Relaxed structures: Mg0.25Zn0.75O/Mg0.375Zn0.625O on GaN(0001)

Each layer is strained to the substrate's lattice, and an alloy is one quasirandom cell.

A superlattice of the two layers (Mg14O48Zn34), relaxed in r2SCAN:
96
Lattice="6.364 0 0 -3.182 5.5114 0 0 0 31.5943" pbc="T T T"
O 0 3.654 0.643
O 1.58 0.923 0.658
O 4.782 0.921 0.658
O 3.18 3.674 0.655
Mg -0.001 1.832 1.319
Zn 3.182 1.83 1.326
Zn -1.582 4.592 1.323
Zn 1.58 4.592 1.331
O 3.179 1.837 3.294
O -0.005 1.856 3.27
O -1.583 4.589 3.291
O 1.572 4.587 3.3
Zn 1.569 0.919 3.956
Zn 4.787 0.92 3.964
Mg -0.01 3.67 3.957
Zn 3.181 3.685 3.959
O 1.603 0.93 5.926
O 4.765 0.915 5.933
O 0.018 3.686 5.908
O 3.172 3.672 5.93
Zn -0.004 1.844 6.589
Mg 3.191 1.845 6.575
Zn -1.59 4.589 6.583
Mg 1.598 4.599 6.584
O 3.183 1.838 8.532
O 1.591 4.594 8.538
O -0.001 1.839 8.561
O -1.59 4.592 8.555
Zn 1.599 0.92 9.232
Zn 4.765 0.915 9.237
Zn 0.006 3.682 9.241
Zn 3.178 3.672 9.232
O 1.58 0.924 11.199
O 4.784 0.923 11.201
O 0.001 3.657 11.208
O 3.181 3.674 11.196
Mg 0 1.83 11.863
Zn 3.182 1.829 11.863
Zn -1.587 4.597 11.863
Zn 1.587 4.597 11.871
O 3.182 1.838 13.83
O -0.001 1.862 13.819
O -1.579 4.59 13.835
O 1.578 4.59 13.839
Zn 1.58 0.921 14.499
Zn 4.783 0.921 14.501
Mg -0.001 3.681 14.505
Zn 3.182 3.684 14.496
O 1.579 0.92 16.469
O 4.783 0.919 16.471
O -0.001 3.648 16.462
O 3.18 3.673 16.468
Mg -0.001 1.826 17.137
Zn 3.181 1.827 17.135
Zn -1.582 4.591 17.139
Zn 1.579 4.59 17.143
O -0.004 1.847 19.088
O 3.179 1.833 19.105
O -1.584 4.587 19.108
O 1.573 4.584 19.114
Zn 1.576 0.917 19.778
Zn 4.782 0.919 19.78
Mg -0.01 3.664 19.764
Zn 3.181 3.678 19.773
O 1.588 0.916 21.745
O 4.775 0.903 21.748
O 0.012 3.677 21.713
O 3.169 3.68 21.743
Zn 3.188 1.84 22.408
Zn -0.008 1.851 22.414
Zn -1.581 4.575 22.404
Mg 1.581 4.585 22.397
O 1.605 4.597 24.347
O 0 1.82 24.382
O 3.184 1.835 24.376
O -1.6 4.593 24.371
Mg 1.603 0.916 25
Mg 4.763 0.912 25.007
Zn 0.009 3.678 25.025
Mg 3.179 3.666 25.005
O 1.577 0.927 26.957
O 4.789 0.926 26.961
O 0.002 3.658 26.998
O 3.182 3.674 26.959
Zn 3.182 1.828 27.64
Zn -1.593 4.604 27.645
Zn 1.595 4.603 27.649
Mg 0.001 1.827 27.654
O 3.182 1.838 29.607
O 0 1.861 29.607
O -1.581 4.592 29.615
O 1.58 4.592 29.616
Zn 1.583 0.921 30.285
Zn 4.782 0.921 30.285
Mg 0 3.684 30.283
Zn 3.182 3.683 30.279

A superlattice of the two layers (Mg15O48Zn33), relaxed in r2SCAN:
96
Lattice="6.364 0 0 -3.182 5.5114 0 0 0 31.5943" pbc="T T T"
O 1.572 4.584 0.639
O 3.182 1.839 0.654
O -0.004 1.851 0.654
O -1.583 4.586 0.653
Zn 1.58 0.914 1.32
Zn 4.779 0.908 1.328
Mg -0.005 3.675 1.319
Zn 3.175 3.688 1.324
O 1.605 0.929 3.289
O 4.765 0.913 3.297
O 0.02 3.686 3.271
O 3.172 3.671 3.295
Zn -0.004 1.844 3.948
Mg 3.192 1.845 3.939
Zn -1.589 4.588 3.943
Mg 1.599 4.598 3.948
O 0 1.839 5.924
O 3.184 1.839 5.897
O -1.589 4.592 5.918
O 1.592 4.594 5.903
Zn 1.601 0.92 6.597
Zn 4.764 0.915 6.6
Zn 0.006 3.682 6.604
Zn 3.179 3.672 6.598
O 1.582 0.922 8.568
O 4.781 0.921 8.569
O 0 3.657 8.576
O 3.18 3.672 8.567
Mg -0.001 1.828 9.229
Zn 3.182 1.828 9.244
Zn -1.588 4.595 9.241
Zn 1.586 4.596 9.247
O 3.18 1.835 11.217
O -0.005 1.854 11.185
O -1.583 4.586 11.214
O 1.575 4.586 11.221
Zn 1.569 0.917 11.878
Zn 4.788 0.919 11.888
Mg -0.007 3.668 11.879
Zn 3.182 3.683 11.886
O 1.605 0.929 13.847
O 0.024 3.689 13.835
O 4.766 0.915 13.856
O 3.174 3.67 13.858
Zn -0.002 1.841 14.509
Mg 3.191 1.843 14.496
Zn -1.589 4.591 14.504
Mg 1.606 4.603 14.509
O -0.004 1.846 16.478
O 3.18 1.836 16.452
O -1.586 4.586 16.477
O 1.57 4.581 16.466
Zn 1.589 0.917 17.145
Zn 4.769 0.912 17.147
Mg -0.009 3.671 17.139
Zn 3.175 3.675 17.144
O 1.588 0.917 19.115
O 4.772 0.903 19.116
O 0.008 3.677 19.088
O 3.168 3.679 19.115
Zn -0.01 1.849 19.787
Zn 3.187 1.839 19.784
Zn -1.585 4.576 19.78
Mg 1.581 4.585 19.764
O -1.601 4.593 21.745
O 1.607 4.598 21.714
O -0.001 1.819 21.754
O 3.183 1.836 21.75
Mg 1.602 0.916 22.372
Mg 4.762 0.911 22.378
Zn 0.011 3.679 22.388
Mg 3.177 3.667 22.378
O 1.577 0.924 24.325
O 4.786 0.921 24.33
O 3.179 3.674 24.33
O 0.002 3.658 24.361
Mg 0 1.825 25.01
Zn 3.181 1.827 25.005
Zn -1.593 4.6 25.01
Zn 1.592 4.6 25.025
O 3.18 1.838 26.97
O -0.003 1.858 26.958
O -1.582 4.59 26.977
O 1.574 4.588 26.991
Zn 1.576 0.922 27.637
Zn 4.784 0.926 27.642
Mg -0.009 3.672 27.645
Zn 3.183 3.681 27.639
O 1.591 0.923 29.604
O 4.777 0.912 29.61
O 0.02 3.69 29.599
O 3.174 3.685 29.61
Zn 3.189 1.844 30.275
Zn -0.004 1.85 30.281
Zn -1.586 4.589 30.277
Mg 1.598 4.601 30.277
